Relaxed structures from a DFT study of the reaction O-HfI3* + H2O + H2O → O-HfI2(OH)* + HI + H2O (co-reactant's ligand exchange; following O-H* + HfI4 → O-HfI3* + HI; the grafted Hf is bonded to one O and one OH of the surface) on α-cristobalite SiO2(101) with 4.9 single silanols per nm²

They can include metastable forms and reference structures, such as a clean host or a free molecule. Learned potentials proposed many of the starting structures, and made any amorphous part.

A slab (H19HfI3O66Si32), relaxed in r2SCAN+rVV10 with the first 40 atoms held:
121
Lattice="12.8567 0 0 -2.0524 12.6918 0 0 0 27.5" pbc="T T F"
H 7.08 2.814 6
H 3.353 5.987 6
H -0.375 9.16 6
H 8.755 12.333 6
H 1.73 0.184 6.474
H 10.859 3.357 6.474
H 7.132 6.53 6.474
H 3.405 9.703 6.474
O 5.86 1.102 7.332
O 2.133 4.275 7.332
O 11.262 7.448 7.332
O 7.535 10.621 7.332
Si 6.589 2.542 7.355
Si 2.862 5.715 7.355
Si -0.866 8.888 7.355
Si 8.264 12.061 7.355
Si 2.254 0.295 7.843
O 9.267 0.518 7.773
Si 11.383 3.467 7.843
O 5.539 3.691 7.773
Si 7.656 6.64 7.843
O 1.812 6.864 7.773
Si 3.929 9.813 7.843
O 10.941 10.037 7.773
O 0 2.816 7.898
O 9.129 5.989 7.898
O 5.402 9.162 7.898
O 1.675 12.335 7.898
Si 5.232 0.017 8.345
O 2.383 1.84 8.29
Si 1.505 3.19 8.345
O 11.512 5.013 8.29
Si 10.634 6.363 8.345
O 7.785 8.186 8.29
Si 6.907 9.536 8.345
O 4.058 11.358 8.29
O 7.806 2.577 8.414
O 4.078 5.75 8.414
O 0.351 8.923 8.414
O 9.481 12.096 8.414
Si 1.647 8.064 8.847
Si 9.105 1.719 8.857
O 10.407 2.675 8.864
Si 5.377 4.89 8.852
O 6.677 5.849 8.864
O 2.954 9.016 8.866
Si 10.787 11.239 8.854
O -0.776 12.202 8.861
O 5.225 0.681 9.819
O 1.516 3.859 9.804
O 10.634 7.004 9.828
O 6.937 10.157 9.834
O 5.189 4.294 10.343
O 1.411 7.478 10.33
O 8.924 1.152 10.364
O 10.659 10.659 10.358
O 0.057 2.198 11.219
Si 0.837 3.617 11.238
O 1.749 11.707 11.239
Si 4.57 0.441 11.272
O 9.202 5.34 11.263
Si 9.986 6.758 11.282
O 5.503 8.516 11.305
Si 6.294 9.925 11.289
O -0.187 4.818 11.571
O 5.269 11.134 11.605
O 3.565 1.637 11.668
O 8.973 7.965 11.652
Si 9.412 1.354 11.899
Si 5.668 4.511 11.876
Si 1.92 7.677 11.851
Si -1.726 10.907 11.893
O 3.389 7.024 12.012
O 10.887 0.754 12.144
O 7.136 3.898 12.126
O 5.797 6.082 12.218
O 2.081 9.244 12.207
O -0.264 10.306 12.22
O -1.628 12.48 12.228
O 9.509 2.916 12.292
O 2.009 3.658 12.341
Si 4.915 7.42 12.339
O 5.77 0.432 12.362
Si 12.434 1.153 12.369
Si 8.674 4.295 12.393
O 11.152 6.792 12.401
O 7.459 9.966 12.41
Si 1.306 10.649 12.39
Si -0.39 5.918 12.746
Si 5.029 12.276 12.719
O 8.374 0.537 12.849
Si 3.31 2.805 12.775
O 4.607 3.769 12.842
O 0.888 6.907 12.827
Si 8.802 9.127 12.768
O 10.05 10.145 12.82
O -0.186 1.836 13.826
O 5.057 8.018 13.85
O 1.756 11.313 13.8
O 8.867 4.989 13.855
O 4.674 11.501 14.148
H 0.709 1.772 14.192
O 2.86 2.201 14.207
H 9.763 4.961 14.216
O -0.728 5.18 14.154
H -0.34 4.312 14.315
O 8.586 8.502 14.256
H 8.613 7.545 14.355
H 4.245 8.025 14.399
H 5.409 10.951 14.555
H 3.538 1.938 14.85
H 5.94 9.064 14.873
O 6.257 9.839 15.395
H 7.22 9.753 15.352
Hf 2.74 11.504 15.449
I 5.79 1.505 15.831
I 2.565 8.727 15.954
H 5.106 10.522 16.704
O 4.427 11.188 16.938
I 0.604 12.087 17.042
H 4.882 12.023 17.122

A slab (H19HfI3O66Si32), relaxed in r2SCAN+rVV10 with the first 40 atoms held:
121
Lattice="12.8567 0 0 -2.0524 12.6918 0 0 0 27.5" pbc="T T F"
H 7.08 2.814 6
H 3.353 5.987 6
H -0.375 9.16 6
H 8.755 12.333 6
H 1.73 0.184 6.474
H 10.859 3.357 6.474
H 7.132 6.53 6.474
H 3.405 9.703 6.474
O 5.86 1.102 7.332
O 2.133 4.275 7.332
O 11.262 7.448 7.332
O 7.535 10.621 7.332
Si 6.589 2.542 7.355
Si 2.862 5.715 7.355
Si -0.866 8.888 7.355
Si 8.264 12.061 7.355
Si 2.254 0.295 7.843
O 9.267 0.518 7.773
Si 11.383 3.467 7.843
O 5.539 3.691 7.773
Si 7.656 6.64 7.843
O 1.812 6.864 7.773
Si 3.929 9.813 7.843
O 10.941 10.037 7.773
O 0 2.816 7.898
O 9.129 5.989 7.898
O 5.402 9.162 7.898
O 1.675 12.335 7.898
Si 5.232 0.017 8.345
O 2.383 1.84 8.29
Si 1.505 3.19 8.345
O 11.512 5.013 8.29
Si 10.634 6.363 8.345
O 7.785 8.186 8.29
Si 6.907 9.536 8.345
O 4.058 11.358 8.29
O 7.806 2.577 8.414
O 4.078 5.75 8.414
O 0.351 8.923 8.414
O 9.481 12.096 8.414
Si 1.647 8.064 8.846
Si 9.106 1.719 8.858
O 10.407 2.675 8.864
Si 5.377 4.89 8.853
O 6.677 5.849 8.864
O 2.954 9.016 8.865
Si 10.787 11.239 8.854
O -0.776 12.202 8.86
O 5.224 0.678 9.82
O 1.513 3.86 9.804
O 10.633 7.003 9.828
O 6.94 10.156 9.834
O 5.187 4.297 10.344
O 1.416 7.477 10.329
O 8.926 1.152 10.365
O 10.657 10.657 10.356
O 0.052 2.202 11.221
Si 0.831 3.621 11.238
O 1.733 11.717 11.243
Si 4.564 0.444 11.273
O 9.193 5.343 11.262
Si 9.98 6.759 11.281
O 5.499 8.519 11.307
Si 6.292 9.926 11.287
O -0.193 4.823 11.568
O 8.968 7.968 11.647
O 5.269 11.137 11.598
O 3.568 1.648 11.665
Si 9.411 1.357 11.902
Si 5.662 4.514 11.878
Si 1.917 7.686 11.852
Si -1.731 10.908 11.891
O 3.386 7.033 12.026
O 7.129 3.9 12.128
O 10.885 0.759 12.153
O 5.793 6.087 12.221
O 2.077 9.255 12.198
O -0.272 10.304 12.225
O -1.631 12.482 12.221
O 9.503 2.919 12.293
O 2.002 3.663 12.341
Si 4.914 7.425 12.345
O 5.764 0.423 12.363
Si 12.434 1.155 12.372
Si 8.667 4.298 12.394
O 11.142 6.793 12.403
O 7.453 9.966 12.413
Si 1.296 10.656 12.393
Si -0.395 5.922 12.744
Si 5.028 12.276 12.715
O 8.371 0.537 12.849
Si 3.304 2.81 12.776
O 4.598 3.779 12.844
O 0.879 6.916 12.82
Si 8.799 9.128 12.765
O 10.042 10.149 12.819
O -0.176 1.83 13.831
O 1.742 11.321 13.806
O 8.861 4.993 13.855
O 5.063 8.027 13.856
O 4.689 11.477 14.142
H 0.726 1.78 14.183
O 2.85 2.201 14.204
H 9.755 4.954 14.221
O -0.728 5.185 14.154
H -0.33 4.324 14.321
O 8.582 8.5 14.252
H 8.632 7.543 14.353
H 4.248 8.017 14.406
H 5.444 10.936 14.523
H 3.541 1.924 14.832
H 5.959 9.058 14.842
H 7.244 9.746 15.342
O 6.28 9.834 15.365
Hf 2.775 11.486 15.43
I 5.758 1.463 15.789
I 2.43 8.633 15.818
H 5.207 10.51 16.53
O 4.422 10.974 16.913
I 0.746 11.971 17.195
H 4.075 10.374 17.586

A slab (H19HfI3O66Si32), relaxed in r2SCAN+rVV10 with the first 40 atoms held:
121
Lattice="12.8567 0 0 -2.0524 12.6918 0 0 0 27.5" pbc="T T F"
H 7.08 2.814 6
H 3.353 5.987 6
H -0.375 9.16 6
H 8.755 12.333 6
H 1.73 0.184 6.474
H 10.859 3.357 6.474
H 7.132 6.53 6.474
H 3.405 9.703 6.474
O 5.86 1.102 7.332
O 2.133 4.275 7.332
O 11.262 7.448 7.332
O 7.535 10.621 7.332
Si 6.589 2.542 7.355
Si 2.862 5.715 7.355
Si -0.866 8.888 7.355
Si 8.264 12.061 7.355
Si 2.254 0.295 7.843
O 9.267 0.518 7.773
Si 11.383 3.467 7.843
O 5.539 3.691 7.773
Si 7.656 6.64 7.843
O 1.812 6.864 7.773
Si 3.929 9.813 7.843
O 10.941 10.037 7.773
O 0 2.816 7.898
O 9.129 5.989 7.898
O 5.402 9.162 7.898
O 1.675 12.335 7.898
Si 5.232 0.017 8.345
O 2.383 1.84 8.29
Si 1.505 3.19 8.345
O 11.512 5.013 8.29
Si 10.634 6.363 8.345
O 7.785 8.186 8.29
Si 6.907 9.536 8.345
O 4.058 11.358 8.29
O 7.806 2.577 8.414
O 4.078 5.75 8.414
O 0.351 8.923 8.414
O 9.481 12.096 8.414
Si 1.644 8.063 8.846
Si 9.105 1.718 8.859
O 10.407 2.673 8.866
Si 5.378 4.894 8.858
O 6.682 5.847 8.863
O 2.953 9.014 8.866
Si 10.786 11.237 8.858
O -0.776 12.201 8.861
O 5.204 0.655 9.829
O 1.518 3.846 9.811
O 10.623 6.996 9.832
O 6.999 10.189 9.811
O 1.39 7.474 10.324
O 8.908 1.151 10.365
O 5.192 4.356 10.373
O 10.657 10.66 10.365
O 5.531 8.476 11.129
O 0.056 2.171 11.213
Si 0.83 3.594 11.24
Si 6.3 9.899 11.223
Si 4.56 0.428 11.291
O 9.223 5.306 11.276
Si 9.983 6.74 11.288
O 1.701 11.716 11.307
O 5.242 11.085 11.511
O -0.202 4.791 11.568
O 3.594 1.654 11.688
O 8.953 7.93 11.666
Si 1.902 7.672 11.843
Si 9.376 1.323 11.91
Si 5.644 4.574 11.918
Si 11.094 10.888 11.915
O 3.388 7.051 11.975
O 10.864 0.757 12.145
O 7.11 3.964 12.179
O 2.043 9.236 12.211
O 9.432 2.876 12.338
O 5.757 6.139 12.319
Si 4.905 7.505 12.265
O -0.304 10.292 12.27
O -1.668 12.46 12.266
O 5.78 0.389 12.356
Si 12.412 1.145 12.374
O 1.989 3.635 12.358
Si 8.664 4.294 12.424
O 11.157 6.787 12.399
O 7.409 9.928 12.397
Si 1.267 10.635 12.442
Si -0.394 5.896 12.741
Si 5.017 12.185 12.671
O 8.361 0.443 12.834
Si 3.309 2.813 12.793
O 0.895 6.873 12.821
Si 8.75 9.095 12.776
O 10 10.115 12.821
O 4.581 3.81 12.864
O 5.039 8.389 13.634
O -0.213 1.855 13.821
O 8.902 4.998 13.875
H 4.93 10.31 13.893
O 1.726 11.232 13.879
O 4.659 11.248 14.015
O -0.74 5.156 14.147
H 0.679 1.786 14.193
O 2.877 2.201 14.228
H 9.809 4.966 14.211
H -0.377 4.274 14.291
H 4.373 8.213 14.334
O 8.485 8.454 14.251
H 8.659 7.511 14.351
H 3.566 1.875 14.828
Hf 2.807 11.354 15.487
H 7.013 9.063 15.574
I 5.892 1.331 15.695
I 2.643 8.547 15.932
H 5.916 8.296 16.325
O 6.37 9.145 16.298
H 5.264 10.304 16.604
O 4.587 11.018 16.796
H 5.074 11.836 16.963
I 0.813 11.929 17.239

A slab (H19HfI3O66Si32), relaxed in r2SCAN+rVV10 with the first 40 atoms held:
121
Lattice="12.8567 0 0 -2.0524 12.6918 0 0 0 27.5" pbc="T T F"
H 7.08 2.814 6
H 3.353 5.987 6
H -0.375 9.16 6
H 8.755 12.333 6
H 1.73 0.184 6.474
H 10.859 3.357 6.474
H 7.132 6.53 6.474
H 3.405 9.703 6.474
O 5.86 1.102 7.332
O 2.133 4.275 7.332
O 11.262 7.448 7.332
O 7.535 10.621 7.332
Si 6.589 2.542 7.355
Si 2.862 5.715 7.355
Si -0.866 8.888 7.355
Si 8.264 12.061 7.355
Si 2.254 0.294 7.843
O 9.266 0.518 7.774
Si 11.383 3.467 7.843
O 5.539 3.691 7.774
Si 7.656 6.64 7.843
O 1.812 6.864 7.774
Si 3.929 9.813 7.843
O 10.942 10.037 7.774
O 0 2.816 7.898
O 9.129 5.989 7.898
O 5.402 9.162 7.898
O 1.675 12.335 7.898
Si 5.232 0.017 8.345
O 2.383 1.84 8.29
Si 1.505 3.19 8.345
O 11.512 5.013 8.29
Si 10.634 6.363 8.345
O 7.785 8.186 8.29
Si 6.907 9.536 8.345
O 4.058 11.358 8.29
O 7.806 2.577 8.414
O 4.078 5.75 8.414
O 0.351 8.923 8.414
O 9.48 12.096 8.414
Si 1.647 8.064 8.846
Si 9.106 1.719 8.858
O 10.407 2.675 8.865
Si 5.377 4.889 8.853
O 6.677 5.849 8.864
O 2.954 9.016 8.865
Si 10.786 11.238 8.853
O -0.777 12.202 8.861
O 5.227 0.684 9.818
O 1.512 3.857 9.807
O 10.633 7.004 9.828
O 6.941 10.16 9.832
O 5.191 4.295 10.344
O 1.414 7.479 10.33
O 8.926 1.15 10.364
O 10.66 10.65 10.354
O 0.054 2.208 11.238
Si 0.838 3.624 11.247
O 1.747 11.715 11.236
Si 4.571 0.446 11.271
O 9.208 5.341 11.268
Si 9.988 6.761 11.283
O 5.512 8.517 11.305
Si 6.298 9.929 11.289
O -0.179 4.831 11.582
O 5.27 11.134 11.603
O 3.569 1.645 11.669
O 8.973 7.967 11.652
Si 1.929 7.685 11.848
Si 9.416 1.351 11.899
Si 5.674 4.512 11.876
Si -1.721 10.903 11.886
O 3.396 7.028 12.011
O 10.889 0.748 12.143
O 7.142 3.897 12.121
O 5.805 6.084 12.217
O 2.094 9.252 12.2
O -0.259 10.3 12.215
O -1.621 12.478 12.209
O 9.514 2.913 12.289
O 2.014 3.665 12.346
Si 4.923 7.422 12.339
O 5.77 0.432 12.361
Si 12.437 1.145 12.374
Si 8.68 4.291 12.394
O 11.153 6.803 12.403
O 7.463 9.974 12.41
Si 1.308 10.652 12.385
Si 5.029 12.276 12.717
O 8.375 0.536 12.85
Si 3.316 2.811 12.777
O 4.614 3.773 12.846
Si -0.384 5.937 12.751
O 0.897 6.924 12.829
Si 8.804 9.13 12.767
O 10.057 10.144 12.819
O -0.186 1.796 13.844
O 5.063 8.02 13.85
O 1.753 11.315 13.798
O 8.872 4.978 13.859
O 4.674 11.499 14.145
H 0.712 1.742 14.202
O 2.868 2.206 14.21
H 9.763 4.931 14.23
O -0.726 5.22 14.168
O 8.577 8.508 14.254
H -0.248 4.42 14.406
H 8.662 7.556 14.367
H 4.25 8.029 14.397
H 5.411 10.951 14.553
H 3.551 1.945 14.85
H 5.946 9.065 14.868
O 6.256 9.84 15.392
H 7.219 9.758 15.358
Hf 2.743 11.506 15.445
I 5.797 1.508 15.835
I 2.562 8.727 15.942
H 5.107 10.521 16.698
O 4.426 11.185 16.935
I 0.615 12.093 17.046
H 4.879 12.021 17.121

A slab (H16HfI2O65Si32), relaxed in r2SCAN+rVV10 with the first 40 atoms held:
116
Lattice="12.8567 0 0 -2.0524 12.6918 0 0 0 27.5" pbc="T T F"
H 7.08 2.814 6
H 3.353 5.987 6
H -0.375 9.16 6
H 8.755 12.333 6
H 1.73 0.184 6.474
H 10.859 3.357 6.474
H 7.132 6.53 6.474
H 3.405 9.703 6.474
O 5.86 1.102 7.332
O 2.133 4.275 7.332
O 11.262 7.448 7.332
O 7.535 10.621 7.332
Si 6.589 2.542 7.355
Si 2.862 5.715 7.355
Si -0.866 8.888 7.355
Si 8.264 12.061 7.355
Si 2.254 0.295 7.843
O 9.267 0.518 7.773
Si 11.383 3.467 7.843
O 5.539 3.691 7.773
Si 7.656 6.64 7.843
O 1.812 6.864 7.773
Si 3.929 9.813 7.843
O 10.941 10.037 7.773
O 0 2.816 7.898
O 9.129 5.989 7.898
O 5.402 9.162 7.898
O 1.675 12.335 7.898
Si 5.232 0.017 8.345
O 2.383 1.84 8.29
Si 1.505 3.19 8.345
O 11.512 5.013 8.29
Si 10.634 6.363 8.345
O 7.785 8.186 8.29
Si 6.907 9.536 8.345
O 4.058 11.358 8.29
O 7.806 2.577 8.414
O 4.078 5.75 8.414
O 0.351 8.923 8.414
O 9.481 12.096 8.414
Si 1.646 8.062 8.845
Si 9.106 1.719 8.853
O 10.407 2.674 8.865
Si 5.378 4.894 8.853
O 6.681 5.848 8.864
O 2.951 9.017 8.866
Si 10.784 11.238 8.852
O -0.774 12.197 8.862
O 5.234 0.67 9.823
O 1.531 3.836 9.818
O 10.642 7.003 9.826
O 6.937 10.171 9.831
O 1.417 7.446 10.318
O 8.921 1.138 10.354
O 5.188 4.334 10.357
O 10.625 10.661 10.351
O 0.085 2.168 11.236
O 5.527 8.473 11.234
O 1.775 11.682 11.249
Si 4.582 0.421 11.275
Si 0.866 3.586 11.261
O 9.242 5.335 11.284
Si 10.009 6.764 11.288
Si 6.314 9.886 11.287
O -0.157 4.786 11.598
O 8.989 7.963 11.644
O 3.577 1.612 11.675
O 5.271 11.076 11.652
Si 1.942 7.638 11.833
Si 9.43 1.343 11.881
Si 5.684 4.525 11.888
Si -1.737 10.877 11.881
O 3.415 6.996 11.998
O 10.898 0.728 12.113
O 7.154 3.899 12.098
O -0.27 10.248 12.13
O 2.097 9.206 12.177
O -1.609 12.446 12.241
O 9.525 2.901 12.273
O 5.796 6.082 12.312
Si 4.929 7.443 12.332
Si 1.289 10.591 12.349
O 5.787 0.425 12.366
Si 12.445 1.115 12.371
O 2.032 3.614 12.377
Si 8.693 4.282 12.391
O 11.194 6.794 12.386
O 7.463 9.915 12.416
Si 5.049 12.263 12.711
O 8.381 0.538 12.837
Si 3.347 2.774 12.795
O 4.647 3.738 12.844
Si -0.368 5.904 12.754
O 0.926 6.878 12.833
Si 8.818 9.097 12.799
O 10.059 10.127 12.83
O 5.088 8.246 13.737
O -0.208 1.792 13.837
O 1.666 11.183 13.805
O 8.827 4.922 13.877
O 2.999 2.169 14.249
H 9.72 5.05 14.222
O -0.719 5.191 14.17
O 4.668 11.584 14.191
H 0.649 1.662 14.262
H -0.341 4.322 14.346
O 8.721 8.454 14.274
H 8.18 7.671 14.398
H 5.148 10.776 14.432
H 4.609 7.996 14.533
H 3.73 1.802 14.783
H 5.955 1.388 15.28
O 5.145 0.885 15.393
Hf 2.6 11.699 15.397
I 3.86 9.652 16.776
I 0.436 11.977 17.018

A slab (H16HfI2O65Si32), relaxed in r2SCAN+rVV10 with the first 40 atoms held:
116
Lattice="12.8567 0 0 -2.0524 12.6918 0 0 0 27.5" pbc="T T F"
H 7.08 2.814 6
H 3.353 5.987 6
H -0.375 9.16 6
H 8.755 12.333 6
H 1.73 0.184 6.474
H 10.859 3.357 6.474
H 7.132 6.53 6.474
H 3.405 9.703 6.474
O 5.86 1.102 7.332
O 2.133 4.275 7.332
O 11.262 7.448 7.332
O 7.535 10.621 7.332
Si 6.589 2.542 7.355
Si 2.862 5.715 7.355
Si -0.866 8.888 7.355
Si 8.264 12.061 7.355
Si 2.254 0.295 7.843
O 9.267 0.518 7.773
Si 11.383 3.467 7.843
O 5.539 3.691 7.773
Si 7.656 6.64 7.843
O 1.812 6.864 7.773
Si 3.929 9.813 7.843
O 10.941 10.037 7.773
O 0 2.816 7.898
O 9.129 5.989 7.898
O 5.402 9.162 7.898
O 1.675 12.335 7.898
Si 5.232 0.017 8.345
O 2.383 1.84 8.29
Si 1.505 3.19 8.345
O 11.512 5.013 8.29
Si 10.634 6.363 8.345
O 7.785 8.186 8.29
Si 6.907 9.536 8.345
O 4.058 11.358 8.29
O 7.806 2.577 8.414
O 4.078 5.75 8.414
O 0.351 8.923 8.414
O 9.481 12.096 8.414
Si 1.646 8.063 8.846
Si 9.105 1.718 8.856
O 10.407 2.673 8.865
Si 5.377 4.895 8.857
O 6.683 5.845 8.863
O 2.951 9.018 8.866
Si 10.782 11.239 8.852
O -0.774 12.196 8.862
O 5.234 0.653 9.834
O 1.529 3.838 9.817
O 10.632 6.995 9.83
O 6.975 10.168 9.823
O 1.416 7.463 10.326
O 10.614 10.664 10.35
O 8.912 1.143 10.358
O 5.176 4.363 10.37
O 0.061 2.17 11.216
O 5.52 8.459 11.182
O 1.723 11.692 11.25
Si 4.573 0.409 11.284
Si 0.849 3.585 11.251
O 9.236 5.321 11.294
Si 9.994 6.755 11.292
Si 6.306 9.872 11.252
O -0.168 4.79 11.587
O 8.973 7.956 11.647
O 5.26 11.075 11.553
O 3.596 1.624 11.679
Si 1.921 7.658 11.847
Si 9.397 1.332 11.895
Si 5.659 4.56 11.907
Si 11.084 10.885 11.885
O 3.398 7.038 12.03
O 10.876 0.738 12.126
O 7.124 3.928 12.114
O 2.061 9.227 12.209
O -0.311 10.251 12.154
O -1.639 12.454 12.244
O 9.471 2.886 12.306
O 5.772 6.115 12.343
Si 4.918 7.485 12.336
O 5.762 0.359 12.393
Si 12.422 1.129 12.364
O 2.008 3.598 12.373
Si 8.666 4.285 12.411
O 11.179 6.79 12.391
O 7.422 9.898 12.414
Si 1.243 10.611 12.361
Si 5.042 12.203 12.678
O 8.362 0.485 12.828
Si 3.338 2.783 12.792
Si -0.382 5.899 12.752
O 0.905 6.883 12.835
Si 8.786 9.092 12.798
O 10.014 10.138 12.825
O 4.611 3.774 12.855
O 5.103 8.327 13.712
O -0.216 1.826 13.82
O 1.621 11.229 13.812
O 8.809 4.943 13.886
H 5.127 10.453 14.096
O 4.702 11.332 14.075
H 0.664 1.738 14.211
O 2.958 2.16 14.237
H 9.7 5.062 14.237
O -0.713 5.169 14.164
H -0.398 4.267 14.288
O 8.695 8.453 14.275
H 8.14 7.68 14.405
H 4.432 8.431 14.412
H 3.666 1.88 14.838
Hf 2.77 11.253 15.348
O 3.597 9.486 15.63
I 5.733 1.07 16.141
H 3.295 8.935 16.358
I 0.913 10.916 17.312

A slab (H16HfI2O65Si32), relaxed in r2SCAN+rVV10 with the first 40 atoms held:
116
Lattice="12.8567 0 0 -2.0524 12.6918 0 0 0 27.5" pbc="T T F"
H 7.08 2.814 6
H 3.353 5.987 6
H -0.375 9.16 6
H 8.755 12.333 6
H 1.73 0.184 6.474
H 10.859 3.357 6.474
H 7.132 6.53 6.474
H 3.405 9.703 6.474
O 5.86 1.102 7.332
O 2.133 4.275 7.332
O 11.262 7.448 7.332
O 7.535 10.621 7.332
Si 6.589 2.542 7.355
Si 2.862 5.715 7.355
Si -0.866 8.888 7.355
Si 8.264 12.061 7.355
Si 2.254 0.294 7.843
O 9.266 0.518 7.774
Si 11.383 3.467 7.843
O 5.539 3.691 7.774
Si 7.656 6.64 7.843
O 1.812 6.864 7.774
Si 3.929 9.813 7.843
O 10.942 10.037 7.774
O 0 2.816 7.898
O 9.129 5.989 7.898
O 5.402 9.162 7.898
O 1.675 12.335 7.898
Si 5.232 0.017 8.345
O 2.383 1.84 8.29
Si 1.505 3.19 8.345
O 11.512 5.013 8.29
Si 10.634 6.363 8.345
O 7.785 8.186 8.29
Si 6.907 9.536 8.345
O 4.058 11.358 8.29
O 7.806 2.577 8.414
O 4.078 5.75 8.414
O 0.351 8.923 8.414
O 9.48 12.096 8.414
Si 1.646 8.061 8.845
Si 9.106 1.719 8.854
O 10.407 2.674 8.866
Si 5.377 4.893 8.853
O 6.681 5.847 8.864
O 2.951 9.017 8.866
Si 10.783 11.238 8.852
O -0.775 12.198 8.862
O 5.236 0.672 9.823
O 1.529 3.835 9.819
O 10.642 7.003 9.826
O 6.939 10.173 9.83
O 1.419 7.446 10.318
O 10.627 10.657 10.35
O 8.921 1.14 10.355
O 5.186 4.334 10.357
O 0.085 2.174 11.246
O 5.53 8.475 11.233
O 1.773 11.687 11.247
Si 4.584 0.424 11.274
Si 0.869 3.59 11.266
O 9.248 5.336 11.288
Si 10.012 6.765 11.29
Si 6.316 9.889 11.287
O -0.151 4.792 11.605
O 8.99 7.964 11.646
O 3.581 1.617 11.674
O 5.273 11.078 11.653
Si 1.948 7.642 11.831
Si 9.432 1.342 11.881
Si 5.687 4.524 11.885
Si -1.733 10.876 11.879
O 3.42 6.998 11.997
O 10.9 0.726 12.11
O 7.157 3.897 12.088
O -0.266 10.247 12.131
O 2.105 9.21 12.171
O -1.606 12.445 12.234
O 9.528 2.9 12.274
O 5.802 6.081 12.307
Si 4.935 7.443 12.33
Si 1.293 10.592 12.347
O 5.788 0.425 12.366
Si 12.447 1.113 12.374
O 2.037 3.618 12.38
Si 8.694 4.281 12.391
O 11.197 6.8 12.386
O 7.465 9.918 12.415
Si 5.05 12.265 12.711
O 8.383 0.539 12.838
Si 3.352 2.777 12.797
O 4.653 3.74 12.847
Si -0.363 5.914 12.758
O 0.932 6.887 12.835
Si 8.82 9.1 12.799
O 10.063 10.126 12.83
O 5.097 8.243 13.736
O -0.21 1.774 13.845
O 1.672 11.182 13.803
O 8.818 4.916 13.879
O 3.005 2.169 14.249
H 9.707 5.048 14.231
O -0.715 5.212 14.178
O 4.67 11.584 14.191
H 0.647 1.642 14.271
O 8.722 8.46 14.276
H -0.301 4.368 14.385
H 8.156 7.695 14.405
H 5.154 10.778 14.433
H 4.627 7.985 14.535
H 3.736 1.799 14.781
H 5.951 1.395 15.338
O 5.144 0.88 15.397
Hf 2.611 11.692 15.395
I 3.882 9.653 16.776
I 0.447 11.946 17.022

A slab (H16HfI2O65Si32), relaxed in r2SCAN+rVV10 with the first 40 atoms held:
116
Lattice="12.8567 0 0 -2.0524 12.6918 0 0 0 27.5" pbc="T T F"
H 7.08 2.814 6
H 3.353 5.987 6
H -0.375 9.16 6
H 8.755 12.333 6
H 1.73 0.184 6.474
H 10.859 3.357 6.474
H 7.132 6.53 6.474
H 3.405 9.703 6.474
O 5.86 1.102 7.332
O 2.133 4.275 7.332
O 11.262 7.448 7.332
O 7.535 10.621 7.332
Si 6.589 2.542 7.355
Si 2.862 5.715 7.355
Si -0.866 8.888 7.355
Si 8.264 12.061 7.355
Si 2.254 0.294 7.843
O 9.266 0.518 7.774
Si 11.383 3.467 7.843
O 5.539 3.691 7.774
Si 7.656 6.64 7.843
O 1.812 6.864 7.774
Si 3.929 9.813 7.843
O 10.942 10.037 7.774
O 0 2.816 7.898
O 9.129 5.989 7.898
O 5.402 9.162 7.898
O 1.675 12.335 7.898
Si 5.232 0.017 8.345
O 2.383 1.84 8.29
Si 1.505 3.19 8.345
O 11.512 5.013 8.29
Si 10.634 6.363 8.345
O 7.785 8.186 8.29
Si 6.907 9.536 8.345
O 4.058 11.358 8.29
O 7.806 2.577 8.414
O 4.078 5.75 8.414
O 0.351 8.923 8.414
O 9.48 12.096 8.414
Si 1.646 8.063 8.846
Si 9.105 1.718 8.857
O 10.408 2.672 8.865
Si 5.377 4.896 8.858
O 6.683 5.845 8.863
O 2.951 9.017 8.867
Si 10.782 11.238 8.853
O -0.774 12.196 8.862
O 5.233 0.65 9.835
O 1.529 3.836 9.818
O 10.638 6.997 9.828
O 6.978 10.168 9.823
O 1.409 7.462 10.324
O 8.91 1.149 10.362
O 5.177 4.37 10.374
O 10.613 10.663 10.351
O 0.064 2.164 11.217
O 5.518 8.459 11.177
Si 4.572 0.407 11.285
Si 0.85 3.58 11.252
O 9.242 5.312 11.278
Si 9.996 6.748 11.286
Si 6.308 9.87 11.251
O 1.717 11.692 11.253
O -0.17 4.783 11.587
O 8.969 7.943 11.641
O 5.263 11.074 11.551
O 3.598 1.625 11.68
Si 1.915 7.657 11.845
Si 9.391 1.333 11.901
Si 5.655 4.569 11.913
Si 11.078 10.88 11.889
O 3.393 7.037 12.022
O 10.871 0.743 12.13
O 7.123 3.944 12.12
O 2.055 9.225 12.207
O -0.316 10.249 12.159
O 9.462 2.886 12.322
Si 4.908 7.493 12.333
O -1.648 12.449 12.251
O 5.761 0.354 12.393
Si 12.419 1.128 12.367
O 2.008 3.596 12.375
Si 8.668 4.292 12.408
O 5.762 6.123 12.356
O 11.176 6.783 12.39
O 7.423 9.89 12.414
Si 1.238 10.609 12.364
Si 5.039 12.196 12.68
O 8.358 0.481 12.832
Si 3.338 2.783 12.794
Si -0.383 5.894 12.75
O 0.902 6.88 12.834
Si 8.782 9.076 12.795
O 10.007 10.127 12.824
O 4.61 3.776 12.857
O 5.072 8.359 13.698
O -0.217 1.827 13.821
O 1.619 11.224 13.815
O 8.827 4.977 13.872
H 5.096 10.422 14.067
O 4.697 11.316 14.07
H 0.661 1.736 14.214
O 2.96 2.16 14.239
H 9.723 5.056 14.226
O -0.716 5.165 14.163
H -0.392 4.267 14.294
O 8.679 8.423 14.265
H 8.273 7.555 14.351
H 4.416 8.424 14.415
H 3.67 1.88 14.838
Hf 2.771 11.257 15.35
O 3.58 9.487 15.649
I 5.754 1.075 16.123
H 3.28 8.946 16.385
I 0.911 10.965 17.32
